Relaxed structures from a DFT study of an N vacancy near the interface of Si3N4 on the polar faces of Al0.25Ga0.75N

They can include metastable forms and reference structures, such as a clean host or a free molecule. Learned potentials proposed many of the starting structures, and made any amorphous part.

A periodic cell (Al20Ga55H21N145Si50, charge +1), relaxed in r2SCAN:
291
Lattice="11.4786 0 0 -0.4415 11.4701 0 -0.3003 -0.2072 23.7841" pbc="T T T"
H 7.16 10.353 0.016
N 10.168 1.188 0.44
N 9.038 4.388 0.506
N 0.02 6.593 0.494
N 6.91 1.998 0.744
N 5.811 5.11 0.718
N 3.236 5.712 0.729
N 3.734 2.668 0.848
N 0.691 3.523 0.824
N 2.112 8.865 0.804
N 10.521 9.655 0.792
N 4.265 11.08 0.785
N 1.597 0.379 0.946
N 8.236 7.376 0.854
N 5.199 8.064 0.977
N 7.422 10.443 0.99
Ga 8.673 2.496 1.173
Al 0.362 1.651 1.333
Ga 5.614 3.211 1.348
Ga 10.829 4.849 1.324
Ga 7.684 5.564 1.256
Ga 1.772 7.017 1.27
Ga 10.084 7.834 1.292
Al 9.213 10.961 1.283
Ga 6.49 0.299 1.427
Al 0.794 10.151 1.396
Ga 3.31 0.848 1.474
Ga 2.502 4.031 1.474
Ga 6.967 8.658 1.547
Ga 3.861 9.358 1.517
Al 4.763 6.363 1.667
N 0.324 1.743 3.247
N 8.743 2.508 3.195
N 10.896 4.833 3.243
N 7.741 5.538 3.24
N 10.064 7.823 3.249
N 9.193 10.929 3.204
N 5.606 3.323 3.321
N 1.74 7.063 3.265
N 0.825 10.044 3.304
N 6.486 0.207 3.366
N 3.444 0.947 3.399
N 2.53 4.082 3.381
N 6.91 8.612 3.448
N 3.859 9.325 3.432
N 4.745 6.342 3.478
Ga 1.636 0.423 3.921
Ga 10.052 1.24 3.913
Ga 6.955 2.018 3.911
Ga 0.738 3.511 3.939
Ga 9.128 4.289 3.89
Ga -0.069 6.587 3.931
Ga 8.287 7.312 3.932
Ga 10.503 9.633 3.909
Ga 3.863 2.749 3.985
Al 6.055 5.037 3.972
Al 2.98 5.816 4.007
Al 2.104 8.833 3.976
Ga 7.425 10.439 3.965
Al 5.185 8.113 4.06
Ga 4.309 11.15 4.052
N 9.214 4.301 5.849
N 6.079 5.037 5.848
N 1.659 0.448 5.884
N 10.062 1.225 5.865
N 6.953 1.958 5.881
N 3.859 2.752 5.918
N 0.742 3.539 5.889
N 2.957 5.836 5.883
N -0.05 6.552 5.887
N 8.305 7.345 5.873
N 5.165 8.133 5.917
N 2.133 8.83 5.876
N 10.502 9.642 5.857
N 7.394 10.454 5.911
N 4.338 11.126 5.99
Al 6.521 0.212 6.532
Ga 0.349 1.731 6.545
Ga 8.73 2.501 6.494
Ga 5.639 3.254 6.536
Ga 2.529 4.035 6.541
Al 10.947 4.799 6.493
Ga 7.848 5.552 6.491
Ga 4.752 6.316 6.532
Al 1.682 7.091 6.509
Ga 10.083 7.861 6.505
Ga 6.963 8.64 6.506
Al 3.859 9.364 6.537
Ga 0.798 10.131 6.541
Ga 9.184 10.914 6.533
Ga 3.419 0.96 6.567
N 6.519 0.215 8.432
N 8.739 2.502 8.436
N 10.972 4.789 8.391
N 7.808 5.551 8.422
N 1.703 7.093 8.386
N 10.088 7.903 8.448
N 6.933 8.623 8.444
N 3.899 9.328 8.419
N 3.403 1 8.523
N 0.397 1.7 8.512
N 5.61 3.282 8.488
N 2.59 4.001 8.488
N 4.81 6.312 8.48
N 0.827 10.185 8.509
N 9.195 10.912 8.482
Ga 9.183 4.31 9.023
Ga -0.062 6.598 9.027
Ga 8.301 7.356 9.015
Al 5.208 8.091 9.034
Ga 10.069 1.234 9.104
Ga 6.966 1.997 9.094
Al 3.881 2.752 9.114
Ga 0.819 3.514 9.134
Al 6.092 5.029 9.057
Ga 3.002 5.811 9.1
Ga 2.134 8.856 9.122
Ga 7.412 10.409 9.088
Ga 4.294 11.135 9.078
Al 1.697 0.449 9.163
Ga 10.54 9.687 9.183
N 9.19 4.315 10.944
N 6.123 5 10.948
N -0.022 6.642 10.947
N 8.339 7.38 10.922
N 5.207 8.089 10.919
N 10.062 1.296 11.047
N 3.897 2.762 11.01
N 2.962 5.84 11.045
N 7.422 10.415 11.048
N 4.259 11.052 11.017
N 1.673 0.45 11.082
N 7.035 1.983 11.063
N 0.815 3.495 11.132
N 2.174 8.806 11.083
N 10.55 9.751 11.201
Ga 10.963 4.866 11.526
Ga 6.459 0.172 11.61
Al 8.784 2.581 11.578
Ga 5.664 3.227 11.638
Ga 7.857 5.62 11.588
Ga 4.781 6.276 11.567
Ga 10.094 7.899 11.607
Ga 6.982 8.599 11.568
Al 3.924 9.269 11.614
Ga 3.458 0.965 11.725
Al 0.346 1.705 11.654
Al 1.667 7.071 11.682
Ga 2.606 4.057 11.799
Ga 9.126 11.026 11.756
Ga 0.939 10.117 11.869
H 0.235 1.509 13.235
H 3.644 1.107 13.293
N 8.959 2.951 13.382
N 6.113 0.042 13.45
N 10.807 5.203 13.451
N 8.085 5.775 13.503
N 5.025 6.124 13.462
N 10.003 7.819 13.501
N 6.994 8.297 13.458
N 1.408 7.154 13.557
N 4.071 8.701 13.564
N 5.604 3.153 13.743
N 2.985 4.279 13.673
N 9.042 0.001 13.803
N 1.598 9.835 13.816
H 6.582 3.411 13.931
H 0.003 4.54 13.864
Si 9.162 4.57 13.936
Si 8.405 7.422 14.014
H 4.269 9.638 13.955
Si -0.201 6.843 14.119
Si 5.503 7.634 14.054
Si 4.587 4.67 14.227
H 0.494 2.671 14.296
Si 2.401 8.345 14.328
H 9.347 10.977 14.347
Si 5.668 1.378 14.494
Si 6.983 11.196 14.506
Si 8.877 1.728 14.564
N 0.595 3.406 15.008
Si 2.216 3.913 15.143
Si 0.939 10.623 15.11
N 7.31 1.403 15.174
N 1.577 0.824 15.397
N 10.709 10.667 15.515
N 9.231 4.322 15.603
N 8.478 7.863 15.724
N 4.712 0.516 15.812
N 10.138 1.846 15.758
N 3.424 2.773 15.754
N 5.707 7.683 15.764
N 6.625 10.212 15.833
N -0.363 6.785 15.872
Si 10.651 3.465 16.018
N 4.754 4.868 15.961
N 2.834 8.047 16.026
Si -0.06 0.82 16.13
Si 3.073 1.206 16.165
H 9.069 5.114 16.211
N 1.993 5.258 16.279
Si 7.055 8.609 16.31
Si 9.822 7.577 16.75
Si 4.401 7.951 16.772
N 1.307 10.028 16.751
Si 5.3 10.906 16.828
Si 4.616 3.384 16.872
Si 0.53 5.753 17.007
H 6.525 2.127 17.055
Si 3.489 5.417 17.079
Si -0.346 10.199 17.133
N 4.26 9.602 17.4
N -0.373 4.206 17.467
Si 2.531 9.179 17.457
N 5.782 2.45 17.677
H 6.808 6.039 17.695
N 2.651 1.363 17.818
N 10.323 8.915 17.779
N -0.12 0.316 17.853
N 9.409 6.425 17.945
N 4.104 6.717 17.991
N 7.079 8.782 18.026
N 6.828 0.168 18.107
N 3.575 4.041 18.104
H 2.04 0.654 18.196
H 8.764 2.14 18.443
N 0.623 6.74 18.45
Si 7.931 5.972 18.642
Si 2.795 2.734 18.822
Si 7.356 10.383 18.76
Si 10.073 3.881 18.882
N 9.645 2.199 18.951
Si 5.853 1.359 19.13
Si 10.353 0.672 19.238
N 8.366 4.408 19.171
Si 10.584 6.493 19.225
N 2.128 8.848 19.198
N 8.983 10.661 19.34
Si 10.127 9.294 19.475
Si 6.514 8.129 19.58
Si 4.31 6.288 19.725
Si 1.621 7.267 19.79
N 5.002 -0.103 19.886
N 4.054 2.26 19.912
N 1.449 3.019 19.887
N 10.966 4.945 19.929
N 7.515 6.858 20.097
N 5.482 4.951 20.22
N 2.585 5.867 20.153
N 9.923 7.77 20.159
N 4.912 7.93 20.169
N 6.65 9.746 20.201
N 2.166 0.323 20.357
N -0.011 9.881 20.449
Si 1.731 10.057 20.439
N 6.461 2.523 20.482
Si 7.281 4.04 20.456
Si 1.177 4.646 20.47
Si 3.795 0.734 20.662
Si 4.792 9.717 20.691
Si 4.938 3.431 20.784
N 10.973 0.914 20.942
Si 1.104 1.561 20.882
H -0.382 10.689 20.961
Si 8.709 7.384 21.295
N 0.709 7.346 21.418
H 0.172 8.214 21.383
N 3.124 9.849 21.568
Si 7.265 10.078 21.79
N 8.363 0.266 21.985
H 7.547 0.843 22.223
N 0.785 4.794 22.187
N 9.527 6.013 22.16
N 8.224 8.736 22.185
N 4.043 0.939 22.349
Si 9.805 1.222 22.331
N 10.114 2.994 22.33
N 4.038 3.689 22.272
N 5.528 10.132 22.303
N 1.523 2.169 22.438
H 4.447 6.294 22.442
Si 8.923 4.349 22.455
Si -0.184 6.207 22.457
Si 4.03 10.809 22.82
Si 3.219 2.294 22.927
Si 0.309 3.316 22.877
Si 4.213 5.089 23.248
H 7.894 7.419 23.638
H 1.909 8.699 23.567
H 10.164 9.429 23.551
H 4.913 7.856 23.739

A periodic cell (Al20Ga55H21N145Si50, charge +1), relaxed in r2SCAN:
291
Lattice="11.4786 0 0 -0.4415 11.4701 0 -0.3003 -0.2072 23.7841" pbc="T T T"
H 7.228 10.323 0.021
N 10.23 1.164 0.49
N 9.103 4.337 0.487
N 0.053 6.579 0.489
N 6.977 1.975 0.738
N 5.89 5.109 0.723
N 3.309 5.703 0.706
N 3.825 2.668 0.834
N 2.156 8.856 0.793
N 10.567 9.644 0.794
N 4.307 11.075 0.778
N 1.647 0.376 0.941
N 0.794 3.518 0.853
N 8.292 7.362 0.856
N 5.249 8.063 0.973
N 7.471 10.427 0.997
Ga 8.727 2.476 1.205
Ga 7.755 5.546 1.237
Ga 1.828 7.002 1.246
Ga 5.688 3.205 1.34
Ga 10.899 4.83 1.319
Ga 10.133 7.823 1.299
Al 9.26 10.938 1.308
Ga 6.531 0.28 1.422
Al 0.428 1.649 1.359
Al 0.843 10.144 1.39
Ga 3.363 0.855 1.453
Ga 2.601 4.03 1.476
Ga 7.014 8.64 1.548
Ga 3.905 9.351 1.508
Al 4.82 6.357 1.653
N 8.787 2.499 3.207
N 10.939 4.823 3.237
N 7.793 5.527 3.229
N 1.782 7.054 3.249
N 9.232 10.919 3.217
N 0.368 1.737 3.26
N 5.658 3.315 3.315
N 10.106 7.817 3.252
N 0.864 10.04 3.298
N 6.526 0.199 3.362
N 3.486 0.946 3.386
N 2.586 4.078 3.382
N 6.95 8.603 3.449
N 3.896 9.32 3.424
N 4.789 6.337 3.468
Ga 1.682 0.417 3.919
Ga 10.096 1.231 3.921
Ga 6.994 2.008 3.913
Ga 0.789 3.51 3.935
Ga 9.171 4.284 3.891
Ga -0.026 6.58 3.924
Ga 8.328 7.303 3.928
Ga 10.545 9.626 3.913
Ga 3.912 2.744 3.98
Al 6.1 5.032 3.96
Al 3.024 5.815 3.999
Al 2.141 8.826 3.965
Ga 7.461 10.43 3.966
Ga 4.345 11.145 4.043
Al 5.222 8.108 4.053
N 9.243 4.3 5.847
N 6.108 5.037 5.838
N 1.688 0.447 5.88
N 10.091 1.224 5.869
N 6.981 1.956 5.879
N 3.889 2.751 5.913
N 0.771 3.541 5.884
N 2.985 5.838 5.876
N -0.022 6.55 5.88
N 8.332 7.343 5.869
N 5.191 8.133 5.91
N 2.158 8.829 5.866
N 10.53 9.642 5.857
N 7.42 10.453 5.91
N 4.364 11.126 5.982
Al 6.545 0.211 6.528
Ga 0.377 1.732 6.541
Ga 8.757 2.5 6.492
Ga 5.667 3.255 6.529
Ga 2.557 4.037 6.532
Al 10.975 4.799 6.488
Ga 7.874 5.551 6.486
Ga 4.779 6.316 6.522
Al 1.707 7.093 6.501
Ga 10.109 7.86 6.5
Ga 6.987 8.639 6.5
Al 3.882 9.364 6.527
Ga 0.825 10.131 6.537
Ga 9.21 10.913 6.532
Ga 3.447 0.961 6.56
N 6.532 0.22 8.426
N 8.752 2.507 8.432
N 10.984 4.795 8.386
N 7.82 5.555 8.415
N 1.713 7.101 8.378
N 10.098 7.908 8.442
N 6.943 8.628 8.437
N 3.908 9.333 8.409
N 3.415 1.005 8.514
N 0.41 1.705 8.507
N 5.624 3.286 8.479
N 2.602 4.007 8.479
N 4.821 6.317 8.47
N 0.838 10.191 8.504
N 9.207 10.917 8.479
Ga 9.194 4.315 9.017
Al 6.101 5.034 9.047
Ga -0.053 6.605 9.02
Ga 8.31 7.362 9.007
Al 5.216 8.097 9.024
Ga 10.081 1.24 9.099
Ga 6.977 2.002 9.088
Al 3.892 2.758 9.102
Ga 0.83 3.52 9.126
Ga 3.011 5.819 9.088
Ga 2.142 8.864 9.118
Ga 7.423 10.413 9.081
Ga 4.304 11.14 9.066
Al 1.708 0.456 9.156
Ga 10.551 9.692 9.178
N 9.187 4.324 10.938
N 6.119 5.01 10.936
N -0.03 6.655 10.938
N 8.333 7.391 10.914
N 5.201 8.101 10.907
N 10.062 1.306 11.043
N 3.897 2.772 10.996
N 2.954 5.855 11.031
N 7.421 10.423 11.04
N 4.257 11.062 11.003
N 1.674 0.462 11.074
N 7.035 1.992 11.056
N 0.81 3.505 11.124
N 2.165 8.821 11.081
N 10.546 9.762 11.195
Ga 10.958 4.879 11.517
Ga 4.775 6.287 11.549
Ga 6.457 0.18 11.595
Al 0.346 1.714 11.644
Al 8.782 2.591 11.573
Ga 5.663 3.237 11.628
Ga 7.85 5.631 11.574
Ga 10.084 7.912 11.601
Ga 6.973 8.608 11.559
Al 3.917 9.282 11.602
Ga 3.46 0.976 11.71
Al 1.656 7.084 11.675
Ga 9.122 11.036 11.75
Ga 2.601 4.068 11.777
Ga 0.926 10.135 11.87
H 0.233 1.502 13.225
H 3.654 1.121 13.282
N 6.095 0.042 13.431
N 8.947 2.965 13.381
N 10.781 5.229 13.437
N 5.002 6.142 13.442
N 6.963 8.311 13.449
N 8.057 5.788 13.489
N 1.37 7.184 13.545
N 9.967 7.843 13.496
N 4.033 8.727 13.548
N 2.965 4.298 13.646
N 5.583 3.164 13.723
N 9.021 0.017 13.8
H -0.019 4.567 13.849
N 1.534 9.87 13.829
H 6.558 3.419 13.926
Si 9.139 4.592 13.923
H 4.239 9.661 13.943
Si 8.371 7.434 14.009
Si 5.466 7.653 14.039
Si -0.237 6.867 14.112
Si 4.565 4.687 14.202
H 0.47 2.67 14.253
Si 2.353 8.384 14.312
H 9.321 10.995 14.354
Si 5.629 1.377 14.468
Si 6.957 11.199 14.494
Si 8.842 1.74 14.559
N 0.568 3.413 14.96
Si 2.19 3.921 15.109
Si 0.874 10.638 15.139
N 7.275 1.408 15.157
N 1.524 0.839 15.43
N 9.22 4.355 15.592
N 10.643 10.701 15.555
N 3.389 2.768 15.708
N 5.652 7.694 15.75
N 8.433 7.855 15.722
N 4.677 0.509 15.781
N 10.089 1.873 15.779
N 6.593 10.206 15.811
N 4.724 4.876 15.932
N -0.417 6.796 15.869
Si 10.636 3.487 15.971
N 2.766 8.104 15.996
Si -0.107 0.851 16.159
Si 3.046 1.212 16.16
H 9.046 5.135 16.213
N 1.964 5.284 16.23
Si 7.009 8.603 16.305
Si 4.332 7.973 16.74
Si 4.581 3.387 16.828
Si 9.758 7.568 16.772
N 1.23 10.053 16.79
Si 5.27 10.901 16.801
H 6.491 2.124 16.979
Si 3.456 5.423 17.05
Si 0.522 5.798 16.978
Si -0.425 10.229 17.17
N -0.345 4.174 17.432
N 4.214 9.621 17.377
Si 2.482 9.203 17.456
N 5.746 2.431 17.607
H 6.759 5.933 17.74
N 2.669 1.36 17.825
N 10.247 8.932 17.798
N -0.216 0.377 17.895
N 3.994 6.76 17.941
N 3.521 4.031 18.035
N 9.337 6.406 17.966
N 7.052 8.77 18.02
N 6.826 0.151 18.076
H 2.101 0.631 18.227
H 8.869 2.115 18.405
N 0.556 6.794 18.411
Si 7.856 5.884 18.715
Si 2.833 2.736 18.83
Si 10.159 3.938 18.837
Si 7.337 10.362 18.758
Si 5.826 1.34 19.061
N 8.467 4.35 19.123
N 9.493 2.208 19.222
Si 10.541 6.503 19.207
N 2.1 8.866 19.198
Si 10.343 0.633 19.357
N 8.963 10.646 19.413
Si 10.11 9.281 19.51
Si 6.487 8.1 19.58
Si 4.197 6.331 19.678
Si 1.539 7.306 19.778
N 5.001 -0.125 19.851
N 4.151 2.29 19.888
N 1.483 3.026 19.896
N 11.01 4.962 19.91
N 5.239 5.099 20.085
N 2.48 5.909 20.105
N 7.483 6.832 20.126
N 4.861 7.971 20.116
N 9.904 7.755 20.18
N 6.66 9.725 20.204
N 6.547 2.476 20.337
N 2.214 0.341 20.365
Si 8.033 3.259 20.36
N -0.001 9.885 20.449
Si 1.215 4.67 20.463
Si 1.753 10.072 20.451
Si 3.856 0.768 20.651
Si 5.09 3.573 20.656
Si 4.791 9.71 20.674
Si 1.169 1.576 20.905
N 11.031 0.893 20.999
H -0.373 10.666 20.998
Si 8.684 7.331 21.302
N 0.678 7.37 21.437
H 0.139 8.236 21.437
N 3.133 9.842 21.583
Si 7.282 10.043 21.789
N 8.434 0.237 22.053
N 9.535 5.931 22.143
N 4.228 3.683 22.249
N 0.826 4.802 22.184
N 8.223 8.69 22.201
N 4.134 0.934 22.333
N 5.553 10.115 22.296
Si 9.905 1.163 22.425
N 1.662 2.191 22.438
N 10.298 2.924 22.402
H 4.545 6.318 22.444
H 7.663 0.746 22.507
Si 9.09 4.214 22.45
Si -0.172 6.193 22.455
Si 4.063 10.798 22.811
Si 3.37 2.321 22.899
Si 0.458 3.313 22.912
Si 4.326 5.089 23.215
H 7.947 7.422 23.642
H 1.956 8.698 23.556
H 10.199 9.416 23.554
H 4.964 7.856 23.735

A periodic cell (Al20Ga55H21N145Si50, charge +2, net moment 1 μB), relaxed in r2SCAN:
291
Lattice="11.4786 0 0 -0.4415 11.4701 0 -0.3003 -0.2072 23.7841" pbc="T T T"
H 7.176 10.34 0.014
N 10.183 1.188 0.435
N 9.052 4.388 0.501
N 0.036 6.593 0.491
N 6.925 1.995 0.738
N 5.826 5.108 0.715
N 3.251 5.711 0.726
N 3.749 2.668 0.844
N 0.707 3.523 0.82
N 2.127 8.864 0.801
N 10.536 9.654 0.789
N 4.278 11.081 0.781
N 1.612 0.379 0.94
N 8.25 7.374 0.852
N 5.214 8.063 0.976
N 7.436 10.44 0.987
Ga 8.687 2.495 1.172
Al 0.377 1.65 1.331
Ga 5.63 3.208 1.346
Ga 10.845 4.848 1.322
Ga 7.698 5.563 1.254
Ga 1.788 7.017 1.269
Ga 10.098 7.834 1.291
Al 9.228 10.958 1.28
Ga 6.506 0.296 1.424
Al 0.809 10.15 1.393
Ga 3.324 0.848 1.472
Ga 2.518 4.03 1.473
Ga 6.981 8.655 1.548
Ga 3.876 9.357 1.515
Al 4.777 6.362 1.666
N 0.338 1.74 3.244
N 8.757 2.505 3.192
N 10.91 4.83 3.241
N 7.755 5.534 3.238
N 10.078 7.82 3.247
N 9.207 10.925 3.2
N 5.621 3.319 3.319
N 1.754 7.059 3.263
N 0.839 10.041 3.301
N 6.501 0.204 3.363
N 3.458 0.944 3.397
N 2.545 4.078 3.38
N 6.924 8.608 3.449
N 3.873 9.321 3.429
N 4.759 6.338 3.478
Ga 1.65 0.419 3.916
Ga 10.066 1.236 3.907
Ga 6.969 2.014 3.907
Ga 0.752 3.508 3.936
Ga 9.141 4.285 3.886
Ga -0.055 6.583 3.927
Ga 8.301 7.308 3.928
Ga 10.517 9.63 3.904
Ga 3.878 2.745 3.981
Al 6.069 5.033 3.969
Al 2.994 5.812 4.005
Al 2.118 8.829 3.972
Ga 7.44 10.435 3.961
Ga 4.323 11.146 4.047
Al 5.199 8.11 4.058
N 9.228 4.295 5.847
N 6.091 5.031 5.848
N 1.672 0.443 5.882
N 10.076 1.22 5.862
N 6.967 1.953 5.879
N 3.872 2.746 5.918
N 0.756 3.534 5.888
N 2.971 5.829 5.883
N -0.036 6.546 5.886
N 8.318 7.338 5.871
N 5.178 8.127 5.917
N 2.146 8.823 5.875
N 10.516 9.637 5.854
N 7.407 10.448 5.908
N 4.351 11.12 5.988
Al 6.534 0.206 6.525
Ga 0.362 1.725 6.537
Ga 8.745 2.495 6.486
Ga 5.653 3.248 6.529
Ga 2.542 4.029 6.534
Al 10.96 4.793 6.486
Ga 7.861 5.546 6.484
Ga 4.765 6.31 6.526
Al 1.695 7.085 6.504
Ga 10.097 7.855 6.497
Ga 6.977 8.634 6.498
Al 3.872 9.358 6.531
Ga 0.811 10.125 6.532
Ga 9.198 10.909 6.524
Ga 3.433 0.953 6.559
N 6.532 0.207 8.428
N 8.753 2.495 8.432
N 10.984 4.782 8.389
N 7.82 5.543 8.419
N 1.717 7.083 8.387
N 10.101 7.895 8.444
N 6.945 8.615 8.441
N 3.912 9.32 8.417
N 3.415 0.99 8.522
N 0.41 1.692 8.509
N 5.623 3.274 8.489
N 2.603 3.992 8.49
N 4.82 6.303 8.482
N 0.84 10.177 8.505
N 9.208 10.906 8.477
Ga 9.194 4.302 9.012
Al 6.105 5.022 9.047
Ga -0.051 6.591 9.018
Ga 8.313 7.349 9.004
Al 5.22 8.083 9.024
Ga 10.082 1.226 9.095
Ga 6.981 1.987 9.081
Al 3.894 2.74 9.1
Ga 0.827 3.505 9.118
Ga 3.015 5.802 9.09
Ga 2.145 8.849 9.111
Ga 7.426 10.401 9.074
Ga 4.307 11.126 9.066
Al 1.708 0.441 9.155
Ga 10.553 9.678 9.168
N 9.201 4.307 10.938
N 6.135 4.994 10.948
N -0.01 6.634 10.943
N 8.35 7.373 10.916
N 5.218 8.077 10.916
N 10.076 1.289 11.043
N 3.913 2.748 11.01
N 7.436 10.406 11.039
N 4.273 11.041 11.013
N 1.684 0.44 11.08
N 7.048 1.973 11.057
N 0.828 3.488 11.131
N 2.976 5.823 11.058
N 2.185 8.792 11.079
N 10.562 9.741 11.193
Ga 10.97 4.861 11.515
Ga 6.475 0.16 11.594
Al 0.357 1.696 11.648
Al 8.797 2.573 11.568
Ga 5.685 3.218 11.61
Ga 7.875 5.615 11.576
Ga 4.799 6.27 11.554
Ga 10.103 7.893 11.594
Ga 6.994 8.592 11.554
Al 3.933 9.259 11.601
Ga 3.47 0.942 11.717
Ga 2.622 4.031 11.744
Al 1.674 7.062 11.673
Ga 9.142 11.015 11.739
Ga 0.944 10.105 11.851
H 0.255 1.534 13.235
H 3.653 1.101 13.285
N 6.143 0.034 13.44
N 8.962 2.947 13.376
N 10.801 5.202 13.442
N 6.998 8.292 13.45
N 8.079 5.77 13.5
N 5.017 6.121 13.467
N 10.01 7.812 13.492
N 1.429 7.118 13.561
N 4.077 8.693 13.559
N 3.041 4.249 13.709
N 9.068 -0.008 13.795
N 5.633 3.145 13.76
N 1.595 9.809 13.811
H 6.622 3.389 13.912
H -0.006 4.536 13.851
Si 9.16 4.566 13.93
H 4.271 9.632 13.947
Si 8.411 7.419 14.01
Si -0.2 6.835 14.114
Si 5.509 7.645 14.053
H 0.515 2.693 14.287
Si 4.675 4.664 14.257
Si 2.41 8.333 14.329
H 9.377 10.97 14.337
Si 5.721 1.365 14.48
Si 7.013 11.18 14.496
Si 8.903 1.717 14.551
N 0.598 3.432 15.001
Si 0.947 10.613 15.101
N 7.342 1.389 15.171
Si 2.187 3.964 15.193
N 1.596 0.822 15.375
N 10.722 10.671 15.51
N 9.23 4.325 15.601
N 10.161 1.853 15.745
N 8.486 7.863 15.718
N 4.731 0.554 15.792
N 3.393 2.821 15.756
N 5.716 7.682 15.76
N 6.634 10.209 15.825
N -0.356 6.79 15.867
Si 10.65 3.476 16.019
N 4.796 4.872 15.977
N 2.847 8.044 16.026
Si -0.046 0.821 16.122
Si 3.091 1.207 16.128
H 9.066 5.12 16.204
N 2.01 5.296 16.291
Si 7.066 8.608 16.311
Si 9.828 7.582 16.749
N 1.318 10.03 16.741
Si 4.415 7.965 16.771
Si 5.32 10.919 16.822
Si 4.656 3.401 16.888
Si 0.528 5.774 17.016
H 6.554 2.132 17.053
Si 3.514 5.437 17.092
Si -0.334 10.203 17.13
N 4.266 9.622 17.378
N -0.356 4.216 17.46
Si 2.54 9.186 17.457
N 5.805 2.452 17.671
H 6.823 6.038 17.692
N -0.092 0.325 17.846
N 2.672 1.384 17.784
N 10.331 8.921 17.773
N 9.422 6.429 17.944
N 4.13 6.731 17.993
N 7.087 8.786 18.023
N 6.841 0.175 18.098
H 1.981 0.714 18.104
N 3.585 4.038 18.083
H 8.777 2.147 18.446
N 0.63 6.756 18.449
Si 7.943 5.973 18.643
Si 2.811 2.734 18.825
Si 7.371 10.389 18.756
N 9.668 2.206 18.935
Si 10.089 3.888 18.881
Si 5.869 1.36 19.137
Si 10.372 0.679 19.234
N 8.383 4.41 19.169
Si 10.594 6.502 19.23
N 2.145 8.853 19.19
N 8.999 10.671 19.326
Si 10.139 9.301 19.473
Si 6.531 8.135 19.584
Si 4.328 6.302 19.739
Si 1.632 7.275 19.79
N 5.019 -0.098 19.878
N 4.078 2.261 19.897
N 1.465 3.024 19.875
N 10.984 4.952 19.922
N 2.598 5.871 20.136
N 7.527 6.861 20.096
N 5.487 4.958 20.208
N 9.932 7.779 20.158
N 4.927 7.941 20.17
N 6.668 9.754 20.197
N 2.182 0.335 20.331
N 0.005 9.888 20.437
Si 1.746 10.067 20.427
N 6.477 2.529 20.474
Si 7.31 4.036 20.463
Si 1.192 4.651 20.469
Si 3.81 0.734 20.658
Si 4.807 9.726 20.691
Si 4.954 3.438 20.782
N 10.988 0.919 20.934
Si 1.119 1.565 20.877
H -0.367 10.694 20.953
Si 8.721 7.388 21.298
N 0.723 7.349 21.411
H 0.188 8.219 21.38
N 3.137 9.863 21.556
Si 7.279 10.085 21.79
N 8.377 0.272 21.983
N 0.802 4.797 22.182
N 9.544 6.014 22.154
N 8.234 8.74 22.182
H 7.568 0.84 22.26
N 4.057 0.944 22.34
Si 9.82 1.224 22.334
N 10.131 2.997 22.323
N 4.052 3.692 22.265
N 5.541 10.139 22.297
N 1.54 2.173 22.429
H 4.461 6.293 22.439
Si 8.944 4.35 22.459
Si -0.167 6.21 22.458
Si 4.043 10.815 22.819
Si 3.234 2.297 22.925
Si 0.327 3.318 22.875
Si 4.228 5.089 23.248
H 10.18 9.427 23.548
H 7.906 7.417 23.637
H 1.924 8.697 23.565
H 4.929 7.852 23.738
